Relaxed crystal structures

InGe2P (Cm), relaxed in r2SCAN+rVV10:
{"group": "Cm", "cell": {"a": 14.833, "b": 4.049, "c": 6.694, "beta": 97.07}, "sites": [["In", "2a", 0.949, 0, 0.125], ["In", "2a", 0.5617, 0, 0.6516], ["P", "2a", 0.4349, 0, 0.355], ["P", "2a", 0.0698, 0, 0.8901], ["Ge", "2a", 0.7945, 0, 0.8917], ["Ge", "2a", 0.2246, 0, 0.0146], ["Ge", "2a", 0.2753, 0, 0.3775], ["Ge", "2a", 0.7296, 0, 0.5419]]}

InSi2P (Cmcm), relaxed in r2SCAN+rVV10:
{"group": "Cmcm", "cell": {"a": 8.063, "b": 11.372, "c": 3.94}, "sites": [["In", "4c", 0, 0.6825, 0.25], ["P", "4c", 0, 0.1746, 0.25], ["Si", "8g", 0.2285, 0.0583, 0.25]]}

InSi2P (Pmm2), relaxed in r2SCAN+rVV10:
{"group": "Pmm2", "cell": {"a": 3.967, "b": 12.08, "c": 5.651}, "sites": [["In", "1a", 0, 0, 0], ["P", "1c", 0.5, 0, 0.2699], ["In", "2h", 0.5, 0.1841, 0.4781], ["P", "2g", 0, 0.1818, 0.7579], ["Si", "2g", 0, 0.3459, 0.9578], ["Si", "2h", 0.5, 0.3476, 0.1917], ["Si", "1d", 0.5, 0.5, 0.4484], ["Si", "1b", 0, 0.5, 0.6887]]}

InSi2P (Pmn21), relaxed in r2SCAN+rVV10:
{"group": "Pmn2_1", "cell": {"a": 3.974, "b": 16.122, "c": 5.636}, "sites": [["In", "2a", 0, 0.0696, 0.023], ["P", "2a", 0, 0.2032, 0.78], ["Si", "2a", 0, 0.3252, 0.9799], ["Si", "2a", 0, 0.4391, 0.7135], ["Si", "2a", 0, 0.5557, 0.9722], ["Si", "2a", 0, 0.6712, 0.7147], ["In", "2a", 0, 0.7961, 1], ["P", "2a", 0, 0.9353, 0.7913]]}

InSi2P (P21/m), relaxed in r2SCAN+rVV10:
{"group": "P2_1/m", "cell": {"a": 16.064, "b": 3.957, "c": 5.675, "beta": 89.87}, "sites": [["Si", "2e", -0.0018, 0.25, 0.1147], ["In", "2e", 0.1211, 0.25, 0.4094], ["P", "2e", 0.2608, 0.25, 0.1892], ["Si", "2e", 0.3834, 0.25, 0.386], ["Si", "2e", 0.4971, 0.25, 0.1195], ["Si", "2e", 0.6122, 0.25, 0.3794], ["In", "2e", 0.7372, 0.25, 0.092], ["P", "2e", 0.876, 0.25, 0.3113]]}

InSi2P (Pnnm), relaxed in r2SCAN+rVV10:
{"group": "Pnnm", "cell": {"a": 16.002, "b": 5.691, "c": 3.959}, "sites": [["Si", "4g", 0.0571, 0.1299, 0], ["In", "4g", 0.1827, 0.8463, 0], ["P", "4g", 0.3223, 0.0655, 0], ["Si", "4g", 0.4442, 0.8619, 0]]}

InSi2P (Pmn21), relaxed in r2SCAN+rVV10:
{"group": "Pmn2_1", "cell": {"a": 3.947, "b": 6.971, "c": 6.537}, "sites": [["In", "2a", 0, 0.0936, 0], ["P", "2a", 0, 0.1079, 0.3892], ["Si", "2a", 0, 0.4194, 0.4825], ["Si", "2a", 0, 0.4365, 0.8472]]}

InSi2P (Pca21), relaxed in r2SCAN+rVV10:
{"group": "Pca2_1", "cell": {"a": 6.865, "b": 8.008, "c": 6.533}, "sites": [["In", "4a", 0.0842, 0.1426, 0], ["P", "4a", 0.0582, 0.1392, 0.3904], ["Si", "4a", 0.5821, 0.3836, 0.9816], ["Si", "4a", 0.6007, 0.3939, 0.3451]]}

InSi2P (Pca21), relaxed in r2SCAN+rVV10:
{"group": "Pca2_1", "cell": {"a": 6.887, "b": 8.014, "c": 13.019}, "sites": [["In", "4a", 0.9199, 0.141, 0], ["P", "4a", 0.8903, 0.1372, 0.1956], ["In", "4a", 0.2452, 0.1435, 0.2507], ["P", "4a", 0.2228, 0.14, 0.4461], ["Si", "4a", 0.4211, 0.383, 0.992], ["Si", "4a", 0.438, 0.393, 0.1751], ["Si", "4a", 0.757, 0.3834, 0.2422], ["Si", "4a", 0.7616, 0.3937, 0.4237]]}

InSi2P (Pmn21), relaxed in r2SCANh:
{"group": "Pmn2_1", "cell": {"a": 3.959, "b": 8.012, "c": 5.681}, "sites": [["In", "2a", 0, 0.142, 0], ["P", "2a", 0, 0.8627, 0.7805], ["Si", "2a", 0, 0.6174, -0.0223], ["Si", "2a", 0, 0.3921, 0.7106]]}

InSi2P (P21), relaxed in r2SCAN+rVV10:
{"group": "P2_1", "cell": {"a": 8.84, "b": 5.627, "c": 8.01, "beta": 115.82}, "sites": [["P", "2a", 0.124, 0.295, 0.917], ["In", "2a", 0.1234, 0.5025, 0.2017], ["Si", "2a", 0.1248, 0.2118, 0.4491], ["Si", "2a", 0.1274, 0.4915, 0.6724], ["P", "2a", 0.3555, 0.75, 0.7901], ["In", "2a", 0.3688, 0.008, 0.0634], ["Si", "2a", 0.3937, 0.7402, 0.3306], ["Si", "2a", 0.3724, -0.0202, 0.56]]}

InGeP (Pmn21), relaxed in r2SCAN+rVV10:
{"group": "Pmn2_1", "cell": {"a": 4.092, "b": 12.343, "c": 5.824}, "sites": [["In", "2a", 0, 0.0873, 0.005], ["P", "2a", 0, 0.257, 0.752], ["Ge", "2a", 0, 0.4204, 0.9591], ["Ge", "2a", 0, 0.5771, 0.6995], ["In", "2a", 0, 0.7409, 0.9883], ["P", "2a", 0, 0.917, 0.7601]]}
